Relaxed crystal structures

Zn(N3)2 (C2), relaxed in r2SCANh:
{"group": "C2", "cell": {"a": 10.984, "b": 5.638, "c": 7.182, "beta": 117.3}, "sites": [["Zn", "4c", 0.1414, 0, 0.9313], ["N", "2a", 0, 0.4427, 0], ["N", "2a", 0, 0.6425, 0], ["N", "2a", 0, 0.8587, 0], ["N", "2b", 0, 0.1806, 0.5], ["N", "4c", 0.0841, 0.1891, 0.673], ["N", "4c", 0.1554, 0.6721, 0.4981], ["N", "4c", 0.1874, 0.6871, 0.6713], ["N", "4c", 0.2192, 0.7075, 0.8562]]}

Ca(N3)2 (Fddd), relaxed in r2SCANh:
{"group": "Fddd", "origin": 2, "cell": {"a": 5.897, "b": 11.046, "c": 11.284}, "sites": [["Ca", "8a", 0.125, 0.125, 0.125], ["N", "16g", 0.125, 0.125, 0.4995], ["N", "32h", 0.0253, 0.3066, 0.9986]]}

Ca(N3)2 (Fddd), relaxed in B3LYP:
{"group": "Fddd", "origin": 2, "cell": {"a": 5.963, "b": 11.141, "c": 11.625}, "sites": [["Ca", "8a", 0.125, 0.125, 0.125], ["N", "16g", 0.125, 0.125, 0.4987], ["N", "32h", 0.0275, 0.3096, 0.9999]]}

CsN3 (I4/mcm), relaxed in r2SCANh:
{"group": "I4/mcm", "cell": {"a": 6.569, "c": 8.085}, "sites": [["Cs", "4a", 0, 0, 0.25], ["N", "4d", 0, 0.5, 0], ["N", "8h", 0.1262, 0.6262, 0]]}

RbN3 (I4/mcm), relaxed in r2SCANh:
{"group": "I4/mcm", "cell": {"a": 6.308, "c": 7.478}, "sites": [["Rb", "4a", 0, 0, 0.25], ["N", "4d", 0, 0.5, 0], ["N", "8h", 0.1313, 0.6313, 0]]}

Bi(N3)3 (P-1), relaxed in r2SCANh:
{"group": "P-1", "cell": {"a": 6.54, "b": 6.885, "c": 6.929, "alpha": 80.89, "beta": 67.78, "gamma": 83.09}, "sites": [["Bi", "2i", 0.1815, 0.4286, 0.1923], ["N", "2i", 0.1222, 0.6648, 0.4252], ["N", "2i", 0.13, 0.3901, 0.8528], ["N", "2i", 0.1871, 0.8272, 0.3567], ["N", "2i", 0.1987, 0.9074, 0.7945], ["N", "2i", 0.2502, 0.9799, 0.2939], ["N", "2i", 0.2702, 0.3392, 0.6937], ["N", "2i", 0.2929, 0.7939, 0.8719], ["N", "2i", 0.3923, 0.6703, 0.9543], ["N", "2i", 0.3986, 0.2927, 0.5425]]}

Sr(N3)2 (Fddd), relaxed in r2SCANh:
{"group": "Fddd", "origin": 2, "cell": {"a": 6.094, "b": 11.568, "c": 11.812}, "sites": [["Sr", "8a", 0.125, 0.125, 0.125], ["N", "16g", 0.125, 0.125, 0.5003], ["N", "32h", 0.0195, 0.309, 0.9985]]}

RbN3 (P4/mmm), relaxed in r2SCANh:
{"group": "P4/mmm", "cell": {"a": 3.751, "c": 5.556}, "sites": [["Rb", "1a", 0, 0, 0], ["N", "1d", 0.5, 0.5, 0.5], ["N", "2h", 0.5, 0.5, 0.2893]]}
